Relaxed structures from a DFT study of AlH2F adsorbed on Al/Rh-terminated RhAl(110)

They can include metastable forms and reference structures, such as a clean host or a free molecule. Learned potentials proposed many of the starting structures, and made any amorphous part.

A slab (Al33FH2Rh32), relaxed in rev-vdW-DF2 with the first 32 atoms held:
68
Lattice="10.3569 0 0 -3.4523 9.7646 0 0 0 22.5" pbc="T T F"
Rh 0.863 1.221 6
Al 3.452 1.221 6
Rh 6.042 1.221 6
Al 8.631 1.221 6
Al 0 3.662 6
Rh 2.589 3.662 6
Al 5.178 3.662 6
Rh 7.768 3.662 6
Rh -0.863 6.103 6
Al 1.726 6.103 6
Rh 4.315 6.103 6
Al 6.905 6.103 6
Al -1.726 8.544 6
Rh 0.863 8.544 6
Al 3.452 8.544 6
Rh 6.042 8.544 6
Al 0 0 8.114
Rh 2.589 0 8.114
Al 5.178 0 8.114
Rh 7.768 0 8.114
Rh -0.863 2.441 8.114
Al 1.726 2.441 8.114
Rh 4.315 2.441 8.114
Al 6.905 2.441 8.114
Al -1.726 4.882 8.114
Rh 0.863 4.882 8.114
Al 3.452 4.882 8.114
Rh 6.042 4.882 8.114
Rh -2.589 7.324 8.114
Al 0 7.324 8.114
Rh 2.589 7.324 8.114
Al 5.179 7.324 8.114
Rh 0.857 1.224 10.183
Al 3.449 1.223 10.237
Rh 6.079 1.197 10.212
Al 8.646 1.241 10.246
Rh 2.584 3.666 10.183
Al 5.178 3.662 10.239
Rh 7.773 3.657 10.183
Rh -0.857 6.1 10.183
Al 1.712 6.082 10.245
Rh 4.278 6.127 10.212
Al 6.908 6.101 10.237
Al -1.726 8.544 10.239
Rh 0.898 8.517 10.212
Rh 6.006 8.572 10.212
Al 0 3.662 10.26
Al 3.452 8.544 10.256
Rh 2.574 0.002 12.239
Rh 4.308 2.455 12.239
Rh 6.05 4.867 12.24
Rh -2.572 7.32 12.24
Rh 9.49 2.435 12.265
Rh 0.868 4.888 12.265
Rh 7.786 0.025 12.436
Al 5.101 0.055 12.359
Al 1.73 2.438 12.448
Al 6.882 2.466 12.435
Al 3.475 4.856 12.437
Al 8.628 4.884 12.448
Al -0.031 7.336 12.435
Rh 2.573 7.297 12.436
Al 5.258 7.267 12.36
Al -3.42 9.752 12.436
H 8.048 0.423 14.014
H 2.272 6.926 14.013
Al 3.461 8.538 14.3
F 3.456 8.541 15.954

A slab (Al33FH2Rh32), relaxed in rev-vdW-DF2 with the first 32 atoms held:
68
Lattice="10.3569 0 0 -3.4523 9.7646 0 0 0 22.5" pbc="T T F"
Rh 0.863 1.221 6
Al 3.452 1.221 6
Rh 6.042 1.221 6
Al 8.631 1.221 6
Al 0 3.662 6
Rh 2.589 3.662 6
Al 5.178 3.662 6
Rh 7.768 3.662 6
Rh -0.863 6.103 6
Al 1.726 6.103 6
Rh 4.315 6.103 6
Al 6.905 6.103 6
Al -1.726 8.544 6
Rh 0.863 8.544 6
Al 3.452 8.544 6
Rh 6.042 8.544 6
Al 0 0 8.114
Rh 2.589 0 8.114
Al 5.178 0 8.114
Rh 7.768 0 8.114
Rh -0.863 2.441 8.114
Al 1.726 2.441 8.114
Rh 4.315 2.441 8.114
Al 6.905 2.441 8.114
Al -1.726 4.882 8.114
Rh 0.863 4.882 8.114
Al 3.452 4.882 8.114
Rh 6.042 4.882 8.114
Rh -2.589 7.324 8.114
Al 0 7.324 8.114
Rh 2.589 7.324 8.114
Al 5.179 7.324 8.114
Rh 0.892 1.201 10.198
Rh 6.035 1.22 10.201
Al 8.633 1.225 10.231
Al -0.004 3.662 10.241
Rh 2.592 3.667 10.176
Al 5.184 3.668 10.237
Rh 7.762 3.666 10.186
Rh -0.872 6.109 10.185
Al 1.721 6.103 10.232
Rh 4.321 6.098 10.181
Al -1.733 8.532 10.249
Al 3.45 8.544 10.243
Rh 6.051 8.537 10.179
Rh 0.841 8.573 10.223
Al 3.462 1.227 10.27
Al 6.9 6.097 10.255
Rh 7.801 0 12.225
Rh 9.48 2.44 12.236
Rh 0.849 4.897 12.241
Rh 2.59 7.291 12.224
Rh 4.286 2.429 12.298
Rh 6.018 4.858 12.26
Rh 7.762 7.322 12.258
Al -0.006 0.019 12.436
Rh 2.55 0 12.397
Al 1.691 2.489 12.387
Al 8.619 4.867 12.432
Al 0.009 7.327 12.418
Al 5.166 7.311 12.411
Al 6.881 2.43 12.466
Al 3.439 4.851 12.483
Al 1.83 9.712 12.61
H -1.045 9.478 14.014
Al 3.636 1.232 14.398
F 5.075 0.108 14.501
H 3.177 1.676 15.845
